Relaxed crystal structures

Mo6SbS8 (R-3), relaxed in r2SCAN:
{"group": "R-3", "cell": {"a": 9.25, "c": 11.223}, "sites": [["Sb", "3a", 0, 0, 0], ["Mo", "18f", 0.0158, 0.1738, 0.4011], ["S", "6c", 0, 0, 0.2374], ["S", "18f", 0.0053, 0.3803, 0.2528]]}

ScMo6S8 (R-3), relaxed in r2SCAN:
{"group": "R-3", "cell": {"a": 9.146, "c": 11.024}, "sites": [["Sc", "3a", 0, 0, 0], ["Mo", "18f", 0.0192, 0.176, 0.3996], ["S", "6c", 0, 0, 0.2298], ["S", "18f", -0.0025, 0.3809, 0.252]]}
